Relaxed point defects in ZnGaNO (R3m)

Each is one defect in a periodic cell, named by the atoms that it adds and removes. Nearby atoms may have rearranged, and its site needn't be the most stable one. Unless it was free, the lattice is the bulk crystal's, which may come from another functional.

Zn in place of one Ga atom (Ga14N15O15Zn16, charge -1), relaxed in r2SCAN+rVV10:
60
Lattice="-4.7735 -8.268 0 4.7735 -6.4307 -5.2284 3.1824 -7.3493 5.2284" pbc="T T T"
Zn 3.182 -9.186 -5.221
N -1.585 -11.957 -3.256
N -0.003 -14.704 -3.244
N 1.585 -11.94 -3.244
N 0.002 -9.19 -3.243
N 3.177 -9.19 -3.249
N 1.604 -6.436 -3.25
Ga 1.591 -15.613 -2.691
Ga -0.002 -12.869 -2.691
Ga 3.175 -12.863 -2.697
Ga 1.586 -10.109 -2.686
Ga 4.772 -10.109 -2.701
Ga 3.184 -7.354 -2.687
O 3.177 -18.359 -0.772
O 1.59 -15.616 -0.776
O 4.77 -15.615 -0.766
O 0.001 -12.864 -0.775
O 3.185 -12.859 -0.783
O 6.355 -12.861 -0.772
O -1.581 -10.115 -0.768
O 1.595 -10.108 -0.766
O 4.772 -10.114 -0.788
O 0.012 -7.356 -0.768
O 3.183 -7.355 -0.772
O 1.585 -4.59 -0.785
Zn 1.592 -19.288 0.002
Zn 0.003 -16.54 0.026
Zn 3.175 -16.53 0.015
Zn -1.591 -13.783 0.021
Zn 1.59 -13.784 0.027
Zn 4.769 -13.774 0.009
Zn -3.179 -11.024 0.004
Zn 0.003 -11.032 0.017
Zn 3.189 -11.03 0.015
Zn -4.762 -8.258 0.003
Zn -1.602 -8.263 0.002
Zn 1.596 -8.27 0.02
Zn -3.186 -5.524 0.001
Zn 0.002 -5.515 0.001
N 0.004 -16.598 1.962
N 1.647 -13.752 1.963
N -1.649 -13.747 1.959
N -3.193 -11.011 1.975
N -0.002 -11.023 1.986
N 3.18 -11.024 1.98
N -1.587 -8.272 1.986
N 1.59 -8.27 1.989
N -0.016 -5.515 1.971
Ga 1.58 -17.46 2.533
Zn -0.002 -14.698 2.518
Ga 3.176 -14.694 2.535
Ga -1.601 -11.95 2.531
Ga 1.592 -11.957 2.535
Ga 4.769 -11.945 2.528
Ga 0.002 -9.19 2.542
Ga 3.196 -9.183 2.538
Ga 1.594 -6.422 2.531
O 0.001 -14.698 4.54
O 1.59 -11.936 4.461
O 3.177 -9.189 4.463

Ga in place of one O atom (Ga16N15O14Zn15, charge +1, atomic moments summing to 1.3 μB), relaxed in r2SCAN+rVV10:
60
Lattice="-4.7735 -8.268 0 4.7735 -6.4307 -5.2284 3.1824 -7.3493 5.2284" pbc="T T T"
Zn 3.163 -9.185 -5.176
Zn 4.408 -6.625 -5.071
N -0.045 -14.727 -3.16
N 1.59 -11.918 -3.236
N -0.003 -9.183 -3.23
N 3.171 -9.187 -3.218
N 1.592 -6.434 -3.239
Ga 1.586 -15.627 -2.72
Ga -0.01 -12.866 -2.713
Ga 3.203 -12.847 -2.742
Ga 4.78 -10.108 -2.71
Ga 1.584 -10.085 -2.633
Ga 3.141 -7.368 -2.608
O 3.085 -18.238 -0.797
O 1.577 -15.591 -0.804
O -0.001 -12.888 -0.796
O 6.281 -12.868 -0.788
O 3.194 -12.832 -0.833
O -1.528 -10.26 -0.798
O 4.776 -10.115 -0.799
O 0.066 -7.363 -0.771
O 1.58 -4.595 -0.794
O 4.766 -15.61 -0.738
O 1.595 -10.108 -0.736
O 3.184 -7.354 -0.711
Ga -3.205 -7.367 -0.53
Zn 1.627 -13.749 -0.088
Zn 3.132 -16.438 0.039
Zn 4.697 -13.767 0.029
Zn 0.065 -11.115 0.036
Zn 3.209 -11.025 0.002
Zn 6.364 -11.031 -0.016
Zn 4.799 -8.302 -0.045
Zn 0.004 -5.517 -0.013
Zn 3.157 -5.485 -0.031
Zn 1.581 -2.761 -0.014
Zn 4.698 -18.884 0.064
Zn -1.256 -8.55 0.06
Zn 1.641 -8.288 0.054
N 1.594 -19.303 1.944
N 0.014 -16.551 1.944
N 1.659 -13.738 1.883
N -3.186 -11.024 1.947
N 0.017 -5.506 1.946
N -1.589 -13.773 1.965
N 0.01 -11.026 1.998
N 3.198 -11.015 1.964
N -1.569 -8.278 1.979
N 1.595 -8.273 2.008
Ga 0.065 -14.674 2.241
Ga 1.601 -17.482 2.522
Ga 3.188 -14.698 2.544
Ga -1.599 -11.925 2.526
Ga 1.614 -11.928 2.534
Ga 4.779 -11.941 2.522
Ga 3.189 -9.189 2.535
Ga 1.588 -6.435 2.529
Ga 0.026 -9.201 2.591
O 1.618 -11.9 4.448
O 3.145 -9.239 4.446

Ga in place of one O atom (Ga16N15O14Zn15, charge +3), loosely relaxed in r2SCAN+rVV10:
60
Lattice="-4.7735 -8.268 0 4.7735 -6.4307 -5.2284 3.1824 -7.3493 5.2284" pbc="T T T"
N 0.067 -14.662 -3.322
N 1.586 -12.014 -3.32
N 0 -9.195 -3.264
N 3.184 -9.188 -3.282
N 1.613 -6.425 -3.277
Ga 1.59 -10.085 -2.703
Ga 4.773 -10.107 -2.712
Ga 3.169 -7.361 -2.701
Ga 1.586 -15.712 -2.632
Ga -0.086 -12.819 -2.633
Ga 3.253 -12.811 -2.634
O 3.103 -18.305 -0.816
O 1.574 -15.595 -0.772
O 4.75 -15.599 -0.811
O -0.001 -12.892 -0.77
O 3.141 -12.852 -0.775
O 6.267 -12.835 -0.826
O -1.559 -10.193 -0.805
O 1.593 -10.126 -0.812
O 4.762 -10.091 -0.804
O 0.109 -7.338 -0.802
O 3.248 -7.332 -0.81
O 1.598 -4.602 -0.795
Zn 4.742 -18.844 -0.056
Zn 3.151 -16.469 0.011
Zn 6.346 -16.528 -0.01
Zn 7.537 -13.989 -0.043
Zn 1.581 -13.778 0.02
Zn 4.694 -13.773 0.004
Zn 0.059 -11.089 0.007
Zn 3.198 -11.005 -0.011
Zn 6.329 -11.012 -0.017
Zn -1.137 -8.527 -0.026
Zn 1.714 -8.287 -0.026
Zn 4.784 -8.292 0.007
Zn 0.017 -5.508 -0.019
Zn 3.157 -5.515 -0.004
Zn 1.591 -2.78 -0.024
Ga -3.165 -7.365 0.662
N 1.57 -19.289 1.942
N -3.192 -11.039 1.936
N 3.186 -11.029 1.941
N 1.588 -8.269 1.94
N -1.656 -8.231 1.91
N 0.007 -5.501 1.942
N -0.002 -16.543 1.992
N -1.591 -13.783 1.987
N 1.606 -13.78 2.001
N -0.01 -11.023 1.965
Ga 0.007 -14.701 2.372
Ga 1.592 -17.467 2.507
Ga 3.214 -14.701 2.514
Ga -1.606 -11.939 2.494
Ga 1.604 -11.926 2.498
Ga 4.76 -11.942 2.522
Ga 0.026 -9.2 2.523
Ga 3.174 -9.209 2.497
Ga 1.58 -6.433 2.489
O 1.63 -11.911 4.415
O 3.171 -9.239 4.411

Ga in place of one O atom (Ga16N15O14Zn15, charge +5), loosely relaxed in r2SCAN+rVV10:
60
Lattice="-4.7735 -8.268 0 4.7735 -6.4307 -5.2284 3.1824 -7.3493 5.2284" pbc="T T T"
Ga 1.609 -13.779 -4.184
N 0.084 -14.652 -3.336
N 1.583 -12.034 -3.318
N 3.191 -9.198 -3.311
Ga 4.78 -10.111 -2.72
Ga 1.59 -10.037 -2.696
Ga 3.121 -7.39 -2.705
Ga 1.592 -15.788 -2.585
Ga -0.167 -12.781 -2.586
Ga 3.333 -12.766 -2.579
O 3.11 -18.335 -0.819
O 1.568 -15.594 -0.756
O 4.749 -15.602 -0.818
O -0.004 -12.894 -0.757
O 3.15 -12.845 -0.755
O 6.297 -12.835 -0.834
O -1.575 -10.157 -0.809
O 1.586 -10.135 -0.824
O 4.75 -10.106 -0.82
O 0.093 -7.331 -0.815
O 3.253 -7.335 -0.834
O 1.596 -4.592 -0.809
Zn 4.739 -18.774 -0.02
Zn 3.152 -16.476 0.004
Zn 7.49 -14.02 -0.015
Zn 1.597 -13.765 0.003
Zn 4.708 -13.775 -0.001
Zn 0.043 -11.079 0.003
Zn 3.189 -10.986 0.006
Zn 6.314 -11.011 -0.026
Zn -1.092 -8.533 -0.003
Zn 1.707 -8.278 -0.039
Zn 4.773 -8.325 -0.016
Zn 0.034 -5.501 -0.033
Zn 3.127 -5.516 -0.026
Zn 1.6 -2.783 -0.031
N 1.54 -19.273 1.931
N 4.793 -13.771 1.941
N -3.183 -11.061 1.927
N 3.171 -11.024 1.948
N 1.591 -8.265 1.922
N -1.662 -8.218 1.912
N 0.036 -5.495 1.924
N -0.006 -16.547 1.966
N 3.181 -16.546 1.953
N -1.584 -13.786 1.96
N 1.611 -13.781 1.982
N -0.013 -11.025 1.955
Ga 0.01 -14.706 2.2
Ga 1.585 -17.451 2.502
Ga 3.208 -14.701 2.5
Ga -1.595 -11.955 2.49
Ga 1.597 -11.935 2.487
Ga 4.738 -11.939 2.516
Ga 0.076 -9.229 2.533
Ga 3.176 -9.206 2.49
Ga 1.601 -6.435 2.48
O 1.618 -11.948 4.408
O 3.186 -9.22 4.409
Zn 1.597 -10.119 5.186

Ga in place of one O atom (Ga16N15O14Zn15, charge -1), loosely relaxed in r2SCAN+rVV10:
60
Lattice="-4.7735 -8.268 0 4.7735 -6.4307 -5.2284 3.1824 -7.3493 5.2284" pbc="T T T"
Zn 3.121 -9.314 -5.159
N 1.571 -11.987 -3.382
N -0.094 -14.739 -3.156
N -0.009 -9.198 -3.233
N 3.146 -9.218 -3.206
N 1.574 -6.438 -3.238
Ga 3.187 -12.87 -2.78
Ga 1.571 -15.602 -2.737
Ga -0.023 -12.879 -2.748
Ga 1.564 -10.168 -2.712
Ga 4.771 -10.093 -2.691
Ga 3.119 -7.396 -2.606
O 3.165 -12.815 -0.864
O 3.108 -18.323 -0.827
O 1.59 -15.647 -0.794
O 0.038 -12.941 -0.832
O 6.156 -12.844 -0.804
O -1.412 -10.428 -0.762
O 1.621 -10.163 -0.792
O 4.78 -10.051 -0.768
O 0.206 -7.363 -0.758
O 1.552 -4.552 -0.819
O 4.766 -15.654 -0.689
Ga -3.117 -7.93 -0.691
O 3.208 -7.38 -0.7
Zn 1.647 -13.808 -0.098
Zn 3.138 -5.475 -0.114
Zn 3.142 -16.549 0.033
Zn 4.639 -13.8 0.027
Zn 3.236 -11.034 -0.014
Zn 6.352 -11.028 -0.022
Zn -3.189 -10.937 -0.024
Zn 0.02 -5.529 -0.016
Zn 0.037 -16.511 0.077
Zn 7.577 -13.876 0.111
Zn 0.157 -11.194 0.063
Zn -1.164 -8.557 0.112
Zn 1.694 -8.362 0.06
N -1.669 -13.709 1.84
N 1.685 -13.72 1.845
N 1.578 -19.274 1.937
N -3.214 -10.999 1.949
N 3.208 -10.984 1.947
N -0.008 -5.488 1.944
N 0.029 -11.037 2.018
N 1.593 -8.271 2.016
N 0.006 -16.447 2.091
N -1.523 -8.314 2.08
Ga 0.002 -14.438 2.402
Ga -1.63 -11.901 2.488
Ga 1.647 -11.93 2.536
Ga 4.776 -11.936 2.511
Ga 1.578 -6.413 2.514
Ga 1.601 -17.455 2.604
Ga 3.165 -14.716 2.574
Ga 0.045 -9.217 2.642
Ga 3.185 -9.167 2.583
O 1.589 -12.008 4.436
O 3.043 -9.333 4.467
Zn -0.097 -12.935 5.036

Ga in place of one O atom (Ga16N15O14Zn15, charge -3), loosely relaxed in r2SCAN+rVV10:
60
Lattice="-4.7735 -8.268 0 4.7735 -6.4307 -5.2284 3.1824 -7.3493 5.2284" pbc="T T T"
Zn 3.222 -9.11 -5.134
N -0.03 -14.7 -3.258
N -0.019 -9.173 -3.214
N 3.166 -9.163 -3.182
N 1.562 -6.435 -3.249
N 1.558 -11.84 -3.104
Ga 1.591 -15.614 -2.762
Ga 3.14 -12.881 -2.785
Ga -0.007 -12.855 -2.73
Ga 4.763 -10.13 -2.733
Ga 3.164 -7.321 -2.664
Ga 1.57 -10.041 -2.582
O 3.043 -18.178 -0.792
O 1.563 -15.6 -0.832
O -0.013 -12.919 -0.807
O 6.229 -12.852 -0.804
O 3.163 -12.845 -0.847
O -1.468 -10.348 -0.785
O 4.772 -10.174 -0.83
O 0.251 -7.379 -0.767
O 3.231 -7.349 -0.76
O 1.507 -4.581 -0.813
O 4.796 -15.613 -0.671
O 1.616 -10.084 -0.676
Ga -2.898 -7.237 -0.619
Zn 1.605 -13.781 -0.057
Zn 7.867 -13.75 -0.06
Zn 4.816 -8.336 -0.103
Zn 3.108 -5.477 -0.1
Zn 1.623 -19.308 -0.013
Zn 4.681 -13.752 0.018
Zn 3.211 -11.069 0.001
Zn -3.174 -11.005 -0.022
Zn -0.116 -5.572 -0.047
Zn 4.685 -18.972 0.107
Zn 3.131 -16.412 0.051
Zn 0.106 -11.15 0.054
Zn -1.281 -8.527 0.115
Zn 1.728 -8.277 0.104
N -0.011 -16.633 1.827
N -1.691 -13.753 1.837
N 1.579 -13.792 1.892
N -3.204 -11.033 1.947
N -0.039 -5.522 1.923
N 1.57 -19.302 1.952
N -0.001 -11.051 2.014
N 3.153 -11.054 1.958
N -1.507 -8.342 2.129
N 1.605 -8.29 2.052
Ga -0.115 -14.761 2.409
Ga -1.612 -11.962 2.537
Ga 4.751 -11.944 2.519
Ga 3.206 -9.22 2.545
Ga 1.551 -6.423 2.512
Ga 1.571 -17.457 2.551
Ga 3.132 -14.693 2.586
Ga 1.571 -11.996 2.575
Ga 0.052 -9.24 2.653
O 3.178 -9.211 4.448
O 1.646 -11.754 4.454

Ga in place of one O atom (Ga16N15O14Zn15, charge +2, atomic moments summing to 0.6 μB), loosely relaxed in r2SCAN+rVV10:
60
Lattice="-4.7735 -8.268 0 4.7735 -6.4307 -5.2284 3.1824 -7.3493 5.2284" pbc="T T T"
N 1.565 -12.029 -3.367
N -0.012 -9.201 -3.254
N 3.152 -9.208 -3.259
N -0.049 -14.735 -3.208
Ga 1.539 -15.677 -2.681
Ga -0.076 -12.886 -2.684
Ga 3.227 -12.833 -2.698
Ga 1.569 -10.119 -2.699
Ga 4.762 -10.107 -2.71
Ga 3.126 -7.382 -2.642
O 3.104 -18.302 -0.81
O 1.576 -15.598 -0.793
O 4.726 -15.601 -0.806
O -0.004 -12.901 -0.793
O 3.137 -12.856 -0.824
O 6.26 -12.855 -0.81
O -1.558 -10.213 -0.799
O 1.58 -10.154 -0.804
O 4.765 -10.084 -0.798
O 0.169 -7.333 -0.812
O 1.61 -4.598 -0.791
O 3.22 -7.357 -0.744
Zn 4.776 -18.744 -0.05
Zn 0.021 -16.544 0.026
Zn 3.125 -16.462 0.017
Zn 6.354 -16.461 0.014
Zn 7.633 -13.905 0.038
Zn 1.579 -13.783 -0.001
Zn 4.689 -13.768 0.003
Zn 0.049 -11.132 0.013
Zn 3.207 -11.026 -0.019
Zn 6.331 -11.027 -0.019
Zn -1.043 -8.562 -0.044
Zn 1.719 -8.327 0.013
Zn 0.019 -5.504 -0.026
Zn 3.171 -5.523 0.014
Zn 1.569 -2.77 -0.022
Ga -3.036 -7.309 0.317
N 1.574 -19.299 1.94
N -3.2 -11.04 1.94
N 3.198 -11.011 1.937
N -1.677 -8.248 1.855
N 0.006 -5.505 1.939
N 0.002 -16.523 2.016
N -1.581 -13.792 2.01
N 1.613 -13.762 1.972
N 4.774 -13.781 1.953
N -0.015 -11.025 1.971
N 1.57 -8.278 1.968
Ga 1.583 -17.483 2.513
Ga 0.036 -14.68 2.492
Ga 3.2 -14.697 2.51
Ga -1.616 -11.942 2.501
Ga 1.616 -11.915 2.496
Ga 4.766 -11.948 2.523
Ga -0.005 -9.199 2.529
Ga 3.175 -9.191 2.523
Ga 1.58 -6.437 2.51
O 1.673 -11.84 4.407
O 3.163 -9.198 4.432

Ga in place of one O atom (Ga16N15O14Zn15, charge +4, atomic moments summing to 0.7 μB), loosely relaxed in r2SCAN+rVV10:
60
Lattice="-4.7735 -8.268 0 4.7735 -6.4307 -5.2284 3.1824 -7.3493 5.2284" pbc="T T T"
Ga 1.608 -13.785 -4.357
N 0.079 -14.657 -3.318
N 1.586 -12.029 -3.311
N 0.001 -9.198 -3.27
N 3.19 -9.194 -3.299
Ga 1.593 -10.061 -2.7
Ga 4.778 -10.11 -2.718
Ga 3.148 -7.376 -2.706
Ga 1.591 -15.75 -2.602
Ga -0.124 -12.801 -2.603
Ga 3.294 -12.791 -2.601
O 3.109 -18.322 -0.818
O 1.572 -15.595 -0.759
O 4.749 -15.599 -0.816
O -0.005 -12.892 -0.758
O 3.15 -12.846 -0.761
O 6.287 -12.835 -0.83
O -1.571 -10.171 -0.808
O 1.59 -10.131 -0.819
O 4.758 -10.102 -0.813
O 0.095 -7.335 -0.81
O 3.249 -7.335 -0.824
O 1.591 -4.595 -0.803
Zn 4.74 -18.811 -0.028
Zn 3.155 -16.476 0.007
Zn 7.521 -14 -0.025
Zn 1.594 -13.768 0.008
Zn 4.706 -13.775 0.002
Zn 0.047 -11.079 0.004
Zn 3.193 -10.993 0.001
Zn 6.323 -11.012 -0.02
Zn -1.125 -8.524 -0.016
Zn 1.706 -8.283 -0.036
Zn 4.777 -8.313 -0.01
Zn 0.021 -5.503 -0.026
Zn 3.133 -5.516 -0.023
Zn 1.594 -2.78 -0.026
N 1.558 -19.283 1.939
N 4.796 -13.773 1.947
N -3.185 -11.049 1.934
N 3.179 -11.026 1.947
N 1.588 -8.267 1.928
N -1.661 -8.224 1.919
N 0.02 -5.499 1.933
N -0.004 -16.548 1.974
N -1.59 -13.785 1.968
N 1.61 -13.78 1.99
N -0.012 -11.024 1.959
Ga 0.008 -14.705 2.243
Ga 1.589 -17.46 2.503
Ga 3.214 -14.702 2.505
Ga -1.598 -11.948 2.492
Ga 1.6 -11.929 2.493
Ga 4.75 -11.94 2.518
Ga 0.048 -9.213 2.526
Ga 3.173 -9.207 2.493
Ga 1.589 -6.437 2.483
O 1.619 -11.931 4.412
O 3.18 -9.224 4.41
Zn 1.584 -10.106 5.198

Ga in place of one O atom (Ga16N15O14Zn15, charge -2, atomic moments summing to 0.7 μB), loosely relaxed in r2SCAN+rVV10:
60
Lattice="-4.7735 -8.268 0 4.7735 -6.4307 -5.2284 3.1824 -7.3493 5.2284" pbc="T T T"
Zn 3.209 -9.104 -5.153
Zn 1.538 -11.59 -5.048
N 1.566 -6.435 -3.25
N -0.03 -14.711 -3.244
N -0.021 -9.174 -3.219
N 3.164 -9.169 -3.196
N 1.562 -11.843 -3.07
Ga 1.585 -15.627 -2.753
Ga 3.15 -12.874 -2.769
Ga -0.006 -12.865 -2.718
Ga 4.759 -10.136 -2.739
Ga 3.16 -7.329 -2.665
Ga 1.568 -10.033 -2.569
O 3.089 -18.232 -0.783
O 1.579 -15.606 -0.83
O -0.035 -12.896 -0.795
O 3.163 -12.858 -0.84
O 6.226 -12.852 -0.799
O -1.511 -10.253 -0.78
O 4.771 -10.178 -0.835
O 0.237 -7.378 -0.78
O 3.23 -7.343 -0.762
O 1.523 -4.589 -0.806
O 4.774 -15.611 -0.697
O 1.606 -10.074 -0.668
Ga -2.934 -7.213 -0.608
Zn 1.586 -13.773 -0.067
Zn 4.813 -8.339 -0.12
Zn -0.115 -5.557 -0.054
Zn 3.113 -5.485 -0.063
Zn 1.611 -19.309 -0.008
Zn 3.134 -16.443 0.045
Zn 4.685 -13.756 0.021
Zn 7.842 -13.75 -0.039
Zn 0.07 -11.122 0.04
Zn 3.205 -11.069 -0.002
Zn 1.592 -2.758 -0.014
Zn -1.211 -8.478 0.096
Zn 1.736 -8.265 0.106
N -0.011 -16.659 1.814
N -1.653 -13.777 1.882
N 1.58 -13.787 1.882
N -0.028 -5.528 1.917
N 1.579 -19.308 1.96
N 3.159 -11.056 1.958
N -3.199 -11.043 1.952
N -0.01 -11.045 2.002
N -1.531 -8.331 2.065
N 1.599 -8.29 2.051
Ga -0.065 -14.812 2.393
Ga 1.573 -17.468 2.535
Ga -1.607 -11.969 2.537
Ga 4.755 -11.947 2.521
Ga 3.199 -9.226 2.546
Ga 1.56 -6.428 2.522
Ga 3.136 -14.687 2.561
Ga 1.571 -11.983 2.55
Ga 0.038 -9.235 2.634
O 1.625 -11.762 4.44
O 3.184 -9.206 4.453

Ga in place of one N atom (Ga16N14O15Zn15, charge +2), loosely relaxed in r2SCAN+rVV10:
60
Lattice="-4.7735 -8.268 0 4.7735 -6.4307 -5.2284 3.1824 -7.3493 5.2284" pbc="T T T"
Zn 0.146 -14.61 -5.145
N 1.673 -11.907 -3.322
N -0.021 -9.189 -3.254
N 3.151 -9.219 -3.252
Ga 0.084 -12.861 -3.09
Ga 1.684 -15.567 -3.023
Ga 3.242 -12.828 -2.733
Ga 1.554 -10.126 -2.688
Ga 4.774 -10.09 -2.719
Ga 2.923 -7.485 -2.626
Ga -0.158 -14.787 -1.463
O 1.497 -15.523 -0.86
O 0.03 -12.996 -0.861
O 3.165 -18.326 -0.764
O 4.717 -15.634 -0.752
O 3.268 -12.818 -0.819
O -1.56 -10.151 -0.755
O 1.558 -10.148 -0.775
O 4.775 -10.137 -0.808
O 0.044 -7.343 -0.783
O 1.553 -4.564 -0.816
O 6.438 -12.899 -0.713
O 3.105 -7.404 -0.478
Zn -1.548 -8.267 -0.059
Zn 3.135 -16.518 0.014
Zn 6.347 -16.498 0.006
Zn 4.82 -13.795 -0.021
Zn -0.007 -11.098 0.006
Zn 3.17 -11.011 0.012
Zn 6.369 -11.041 -0.049
Zn -0.022 -5.515 0.003
Zn 1.57 -2.741 -0.038
Zn 1.795 -13.659 0.073
Zn 1.467 -8.374 0.129
Zn 4.731 -8.526 0.2
Zn 2.922 -5.425 0.184
N 1.606 -19.323 1.931
N 4.714 -13.781 1.947
N -3.193 -10.998 1.939
N -1.49 -8.224 1.923
N 1.597 -13.75 1.976
N 0.004 -11.033 1.968
N 3.202 -10.993 1.978
N 0.059 -5.49 1.967
N 0.026 -16.549 2.083
N -1.595 -13.754 2.066
N 1.593 -8.279 2.068
Ga 0.017 -14.679 2.522
Ga 3.137 -14.71 2.546
Ga 1.612 -11.912 2.541
Ga 4.776 -11.946 2.503
Ga 1.619 -17.494 2.575
Ga -1.589 -11.903 2.565
Ga 0.015 -9.211 2.575
Ga 3.179 -9.176 2.62
Ga 1.6 -6.447 2.599
O 0.098 -14.637 4.411
O 1.633 -11.883 4.443
O 3.17 -9.101 4.538
Zn 0.047 -12.803 5.153

Ga in place of one N atom (Ga16N14O15Zn15, charge +4), loosely relaxed in r2SCAN+rVV10:
60
Lattice="-4.7735 -8.268 0 4.7735 -6.4307 -5.2284 3.1824 -7.3493 5.2284" pbc="T T T"
N 1.627 -11.925 -3.288
N 3.184 -9.23 -3.285
N -0.008 -9.178 -3.235
Ga 1.939 -15.814 -2.739
Ga 3.2 -12.853 -2.704
Ga -0.019 -12.512 -2.749
Ga 1.579 -10.102 -2.681
Ga 4.772 -10.13 -2.701
Ga 2.861 -7.514 -2.747
Ga 0.005 -14.704 -1.679
O 3.162 -18.342 -0.754
O 1.494 -15.56 -0.801
O 4.738 -15.612 -0.775
O -0.008 -12.975 -0.798
O 3.196 -12.837 -0.804
O 1.594 -10.106 -0.778
O 4.763 -10.127 -0.801
O 0.059 -7.348 -0.761
O 3.285 -7.296 -0.8
O 1.558 -4.587 -0.796
O 6.357 -12.86 -0.734
O -1.565 -10.133 -0.75
Zn 4.76 -13.781 -0.031
Zn 3.178 -11.02 0.016
Zn 6.357 -11.016 -0.024
Zn -1.538 -8.269 -0.027
Zn -0.029 -5.512 0.01
Zn 1.599 -2.766 -0.02
Zn 3.224 -16.553 0.052
Zn 0.019 -10.98 0.051
Zn 1.561 -8.306 0.058
Zn 1.775 -13.663 0.154
Zn 4.771 -8.486 0.166
Zn 2.983 -5.415 0.158
N 1.527 -19.247 1.947
N 4.703 -13.749 1.937
N -1.515 -8.246 1.945
N 1.578 -13.766 2.038
N -3.169 -11.096 1.951
N 0.003 -11.032 1.991
N 3.173 -11.022 1.972
N 1.626 -8.261 2.003
N 0 -5.514 1.971
N -0.012 -16.529 2.055
N -1.6 -13.8 2.051
Ga 0.004 -14.69 2.546
Ga 4.741 -11.93 2.535
Ga 0.07 -9.199 2.549
Ga 1.579 -17.409 2.582
Ga 3.135 -14.702 2.578
Ga -1.548 -11.979 2.576
Ga 1.598 -11.924 2.568
Ga 3.178 -9.216 2.562
Ga 1.559 -6.434 2.553
O 0.035 -14.69 4.491
O 1.592 -11.936 4.463
O 3.174 -9.201 4.501
Zn 3.201 -7.343 4.916
Zn 0.008 -12.829 5.195
Zn 1.56 -10.121 5.201

Ga in place of one N atom (Ga16N14O15Zn15, charge -2), loosely relaxed in r2SCAN+rVV10:
60
Lattice="-4.7735 -8.268 0 4.7735 -6.4307 -5.2284 3.1824 -7.3493 5.2284" pbc="T T T"
Zn 1.6 -12.012 -5.165
Zn 3.253 -9.185 -5.168
Ga 0.074 -14.699 -3.508
N 1.633 -11.863 -3.208
N -0.003 -9.175 -3.166
N 3.158 -9.245 -3.209
Ga 3.176 -12.874 -2.697
Ga 4.788 -10.102 -2.688
Ga 1.791 -15.748 -2.585
Ga -0.036 -12.678 -2.61
Ga 1.59 -10.089 -2.623
Ga 3.046 -7.398 -2.646
O 6.238 -12.781 -0.923
O 3.206 -12.875 -0.786
O 4.787 -10.114 -0.772
O -0.076 -7.344 -0.755
O 1.581 -4.573 -0.775
O 3.215 -18.411 -0.728
O 4.826 -15.627 -0.694
O -0.009 -12.729 -0.662
O -1.625 -10.065 -0.736
O 1.569 -10.091 -0.709
O 3.092 -7.381 -0.697
O 1.728 -15.69 -0.643
Zn 0.009 -16.516 -0.083
Zn -1.585 -13.768 -0.057
Zn 1.588 -13.781 -0.083
Zn 3.192 -11.046 -0.047
Zn 1.49 -8.255 0.034
Zn -0.02 -5.489 -0.035
Zn 1.615 -19.324 0.052
Zn 3.287 -16.605 0.106
Zn 4.815 -13.769 0.052
Zn -3.209 -10.986 0.068
Zn -0.045 -10.93 0.102
Zn -1.701 -8.248 0.088
N -0.005 -16.51 1.905
N -1.588 -13.806 1.923
N 1.574 -13.756 1.895
N 3.182 -11.06 1.908
N -0.032 -5.497 1.916
N 1.512 -19.161 2.01
N 4.654 -13.771 2.014
N -3.087 -11.163 2.022
N -1.43 -8.284 2.032
N 1.633 -8.268 1.991
N 0.024 -11.02 2.056
Ga 0.013 -14.685 2.42
Ga 3.22 -9.232 2.41
Ga 1.554 -6.401 2.421
Ga 1.612 -11.955 2.53
Ga 4.775 -11.936 2.539
Ga 1.549 -17.376 2.575
Ga 3.1 -14.685 2.555
Ga -1.523 -12.021 2.585
Ga 0.096 -9.194 2.627
O 0.07 -14.648 4.302
O 3.2 -9.336 4.293
O 1.572 -11.943 4.443
Zn 3.116 -7.378 4.774

Ga in place of one N atom (Ga16N14O15Zn15, charge +3, atomic moments summing to 0.7 μB), loosely relaxed in r2SCAN+rVV10:
60
Lattice="-4.7735 -8.268 0 4.7735 -6.4307 -5.2284 3.1824 -7.3493 5.2284" pbc="T T T"
N 1.659 -11.909 -3.311
N 3.166 -9.23 -3.271
N -0.013 -9.181 -3.245
Ga 1.833 -15.708 -2.851
Ga 0.033 -12.699 -2.942
Ga 3.222 -12.84 -2.718
Ga 1.565 -10.114 -2.683
Ga 4.771 -10.113 -2.711
Ga 2.881 -7.508 -2.685
Ga -0.089 -14.763 -1.586
O 0.004 -12.992 -0.862
O 3.164 -18.335 -0.761
O 1.494 -15.551 -0.836
O 4.727 -15.623 -0.769
O 3.228 -12.828 -0.811
O -1.563 -10.141 -0.753
O 1.574 -10.127 -0.776
O 4.765 -10.133 -0.806
O 0.051 -7.345 -0.773
O 1.555 -4.567 -0.806
O 6.398 -12.881 -0.724
O 3.183 -7.349 -0.634
Zn 3.187 -16.54 0.035
Zn 6.341 -16.523 -0.013
Zn 4.791 -13.788 -0.027
Zn 0.004 -11.046 0.018
Zn 3.172 -11.012 0.019
Zn 6.36 -11.029 -0.042
Zn -1.543 -8.269 -0.045
Zn -0.022 -5.513 0.007
Zn 1.577 -2.741 -0.033
Zn 1.778 -13.66 0.11
Zn 1.519 -8.336 0.092
Zn 4.75 -8.511 0.186
Zn 2.956 -5.407 0.169
N 1.562 -19.278 1.935
N 4.706 -13.763 1.942
N -3.179 -11.056 1.944
N -1.497 -8.234 1.932
N 1.582 -13.758 2.003
N 0.005 -11.036 1.972
N 3.187 -11 1.98
N 1.615 -8.27 2.032
N 0.032 -5.505 1.97
N 0.009 -16.539 2.07
N -1.596 -13.78 2.056
Ga 0.007 -14.688 2.541
Ga 4.756 -11.934 2.52
Ga 1.601 -17.45 2.579
Ga 3.131 -14.704 2.56
Ga -1.564 -11.946 2.569
Ga 1.606 -11.919 2.554
Ga 0.052 -9.209 2.556
Ga 3.181 -9.187 2.606
Ga 1.583 -6.444 2.58
O 0.069 -14.663 4.452
O 1.617 -11.907 4.451
O 3.167 -9.128 4.532
Zn -1.506 -15.547 5.186
Zn 0.033 -12.815 5.17
